Relaxed structures: Ru(0001) on BaWO4(001) (scheelite structure)

The metal film is strained to fit the substrate, and the learned potential PET-MAD placed it. DFT then relaxed the substrate's upper half and the film's two nearest planes, with the rest of the film rigid.

The substrate's slab alone (12 Ba, 48 O and 12 W atoms), relaxed in r2SCAN+rVV10:
72
Lattice="5.6148 5.6148 0 -11.2295 5.6148 0 0 0 30.8424" pbc="T T F"
O -0.798 1.609 5.5
O -4.819 4.017 5.501
O 0.796 4.017 5.501
O -6.413 7.224 5.5
O -0.798 7.224 5.5
O -4.819 9.631 5.501
Ba -8.418 5.615 6.405
Ba -2.804 5.615 6.405
Ba 2.811 5.615 6.405
W -5.612 2.81 6.517
W 0.002 2.81 6.517
W -5.612 8.425 6.517
O 1.304 1.982 7.453
O -6.909 3.636 7.463
O -1.294 3.636 7.463
O -4.311 7.596 7.453
O 1.304 7.596 7.453
O -6.909 9.251 7.463
O -1.289 0.741 8.534
O -4.32 4.875 8.536
O 1.295 4.875 8.536
O -6.903 6.356 8.534
O -1.289 6.356 8.534
O -4.32 10.49 8.536
Ba -2.807 2.807 9.549
Ba 2.808 2.807 9.549
W -11.228 5.614 9.524
W -5.613 5.614 9.524
W 0.001 5.614 9.524
Ba -2.807 8.421 9.549
O 0.719 1.291 10.527
O -6.333 4.324 10.527
O -0.719 4.324 10.527
O -4.896 6.906 10.527
O 0.719 6.906 10.527
O -6.333 9.938 10.527
O -2.091 1.269 11.713
O -3.524 4.349 11.711
O 2.091 4.349 11.711
O -7.705 6.884 11.713
O -2.091 6.884 11.713
O -3.524 9.963 11.711
Ba -5.614 2.808 12.667
Ba 0.001 2.808 12.667
W -8.421 5.615 12.736
W -2.806 5.615 12.736
W 2.808 5.615 12.736
Ba -5.614 8.423 12.667
O -7.122 4.859 13.71
O -1.507 4.859 13.71
O 4.108 4.859 13.71
O -9.717 6.375 13.712
O -4.102 6.375 13.712
O 1.513 6.375 13.712
O -4.097 3.65 14.749
O 1.518 3.65 14.749
O -4.097 9.265 14.749
O -1.509 1.973 14.759
O -7.124 7.587 14.759
O -1.509 7.587 14.759
W -2.806 2.813 15.693
W 2.809 2.813 15.693
W -2.806 8.428 15.693
Ba 0.003 0.002 15.827
Ba -5.612 5.617 15.827
Ba 0.003 5.617 15.827
O -7.621 4.01 16.714
O -2.006 4.01 16.714
O 3.608 4.01 16.714
O -9.227 7.237 16.715
O -3.612 7.237 16.715
O 2.002 7.237 16.715

The strained film alone (60 Ru atoms), relaxed in r2SCAN+rVV10:
60
Lattice="5.6148 5.6148 0 -11.2295 5.6148 0 0 0 30.8424" pbc="T T F"
Ru 0.259 1.224 19.065
Ru -2.361 1.972 19.065
Ru -4.982 2.721 19.065
Ru 2.13 3.095 19.065
Ru -0.49 3.844 19.065
Ru -3.11 4.593 19.065
Ru 4.002 4.967 19.065
Ru -5.73 5.341 19.065
Ru 1.382 5.716 19.065
Ru -8.35 6.09 19.065
Ru -1.238 6.464 19.065
Ru -3.859 7.213 19.065
Ru -6.479 7.962 19.065
Ru -1.987 9.085 19.065
Ru -4.607 9.833 19.065
Ru -0.848 2.331 21.113
Ru -3.468 3.08 21.113
Ru -6.088 3.828 21.113
Ru 1.024 4.203 21.113
Ru -8.708 4.577 21.113
Ru -1.596 4.951 21.113
Ru -4.217 5.7 21.113
Ru 2.895 6.074 21.113
Ru -6.837 6.448 21.113
Ru 0.275 6.823 21.113
Ru -9.457 7.197 21.113
Ru -2.345 7.572 21.113
Ru -4.965 8.32 21.113
Ru -7.585 9.069 21.113
Ru -5.714 10.94 21.113
Ru 0.261 1.231 23.239
Ru -2.36 1.98 23.239
Ru -4.98 2.728 23.239
Ru 2.132 3.103 23.239
Ru -0.488 3.851 23.239
Ru -3.108 4.6 23.239
Ru 4.004 4.974 23.239
Ru -5.728 5.349 23.239
Ru 1.384 5.723 23.239
Ru -8.349 6.097 23.239
Ru -1.237 6.472 23.239
Ru -3.857 7.22 23.239
Ru -6.477 7.969 23.239
Ru -1.985 9.092 23.239
Ru -4.606 9.84 23.239
Ru -0.862 2.354 25.367
Ru -3.483 3.103 25.367
Ru -6.103 3.851 25.367
Ru 1.009 4.226 25.367
Ru -8.723 4.6 25.367
Ru -1.611 4.974 25.367
Ru -4.231 5.723 25.367
Ru 2.881 6.097 25.367
Ru -6.851 6.472 25.367
Ru 0.261 6.846 25.367
Ru -9.472 7.22 25.367
Ru -2.36 7.595 25.367
Ru -4.98 8.343 25.367
Ru -7.6 9.092 25.367
Ru -5.728 10.963 25.367
